Relaxed surfaces of SrHf20Se12 (R-3m)

Miller indices refer to the conventional cell with roughly a = 3.5 Å, c = 197.4 Å. A slab's termination, or an adsorbate's site, needn't be the most stable one. Unless it was free, the lattice is the bulk crystal's, which may come from another functional.

A (0001) slab (40 Hf, 24 Se and 2 Sr atoms), relaxed in r2SCAN:
66
Lattice="3.4873 0 0 0 6.0402 0 0 0 81.4311" pbc="T T F"
Sr 0 6.017 7.856
Se 1.744 1.053 9.94
Se 0 3.97 9.896
Hf 1.744 5.021 11.607
Hf 0 2.019 11.658
Se 1.744 0.995 13.5
Se 0 4.031 13.494
Hf 0 2.012 15.349
Hf 1.744 5.029 15.352
Hf 1.744 3.016 17.642
Hf 0 6.038 17.643
Se 1.744 1.004 19.533
Se 0 4.024 19.532
Hf 1.744 3.018 21.412
Hf 0 6.037 21.412
Hf 0 2.011 23.695
Hf 1.744 5.031 23.695
Se 1.744 1.004 25.581
Se 0 4.025 25.581
Hf 0 2.011 27.467
Hf 1.744 5.031 27.467
Hf 1.744 3.018 29.749
Hf 0 6.039 29.749
Se 1.744 1.005 31.635
Se 0 4.025 31.635
Hf 1.744 3.019 33.521
Hf 0 6.039 33.521
Hf 0 2.012 35.803
Hf 1.744 5.033 35.803
Se 1.744 1.006 37.689
Se 0 4.026 37.689
Hf 0 2.013 39.574
Hf 1.744 5.033 39.574
Hf 0 0 41.857
Hf 1.744 3.021 41.857
Se 1.744 1.007 43.742
Se 0 4.027 43.742
Hf 0 0.001 45.628
Hf 1.744 3.021 45.628
Hf 0 2.015 47.91
Hf 1.744 5.035 47.91
Se 1.744 1.008 49.796
Se 0 4.028 49.796
Hf 0 2.015 51.682
Hf 1.744 5.035 51.682
Hf 0 0.002 53.964
Hf 1.744 3.022 53.964
Se 1.744 1.009 55.85
Se 0 4.029 55.85
Hf 0 0.003 57.736
Hf 1.744 3.023 57.736
Hf 0 2.016 60.019
Hf 1.744 5.036 60.019
Se 1.744 1.009 61.898
Se 0 4.03 61.899
Hf 0 2.016 63.788
Hf 1.744 5.038 63.789
Hf 0 0.002 66.082
Hf 1.744 3.024 66.079
Se 1.744 1.018 67.931
Se 0 4.023 67.937
Hf 1.744 3.033 69.824
Hf 0 6.035 69.773
Se 1.744 0.96 71.491
Se 0 4.084 71.535
Sr 0 2.037 73.576

A (0001) slab with Hf20Se12 beyond the crystal's formula (40 Hf, 24 Se and 1 Sr atoms), relaxed in r2SCAN:
65
Lattice="3.4873 0 0 -1.7437 3.0201 0 0 0 143.028" pbc="T T F"
Se 0 0 7.724
Hf 1.744 1.007 9.359
Se 0 0 11.282
Hf 1.744 1.007 13.134
Hf 0 2.013 15.424
Se 0 0 17.316
Hf 0 2.013 19.194
Hf 1.744 1.007 21.477
Se 0 0 23.363
Hf 1.744 1.007 25.249
Hf 0 2.013 27.531
Se 0 0 29.416
Hf 0 2.013 31.302
Hf 1.744 1.007 33.584
Se 0 0 35.469
Hf 1.744 1.007 37.354
Hf 0 2.013 39.637
Se 0 0 41.522
Hf 0 2.013 43.406
Hf 1.744 1.007 45.689
Se 0 0 47.574
Hf 1.744 1.007 49.459
Hf 0 2.013 51.741
Se 0 0 53.627
Hf 0 2.013 55.512
Hf 1.744 1.007 57.794
Se 0 0 59.678
Hf 1.744 1.007 61.561
Hf 0 2.013 63.849
Se 0 0 65.709
Hf 0 2.013 67.558
Se 0 0 69.296
Sr 1.744 1.007 71.514
Se 0 2.013 73.732
Hf 0 0 75.47
Se 0 2.013 77.319
Hf 0 0 79.179
Hf 1.744 1.007 81.467
Se 0 2.013 83.35
Hf 1.744 1.007 85.234
Hf 0 0 87.516
Se 0 2.013 89.401
Hf 0 0 91.287
Hf 1.744 1.007 93.569
Se 0 2.013 95.454
Hf 1.744 1.007 97.339
Hf 0 0 99.622
Se 0 2.013 101.506
Hf 0 0 103.391
Hf 1.744 1.007 105.674
Se 0 2.013 107.559
Hf 1.744 1.007 109.444
Hf 0 0 111.727
Se 0 2.013 113.612
Hf 0 0 115.497
Hf 1.744 1.007 117.779
Se 0 2.013 119.665
Hf 1.744 1.007 121.551
Hf 0 0 123.834
Se 0 2.013 125.712
Hf 0 0 127.604
Hf 1.744 1.007 129.894
Se 0 2.013 131.746
Hf 1.744 1.007 133.669
Se 0 2.013 135.304
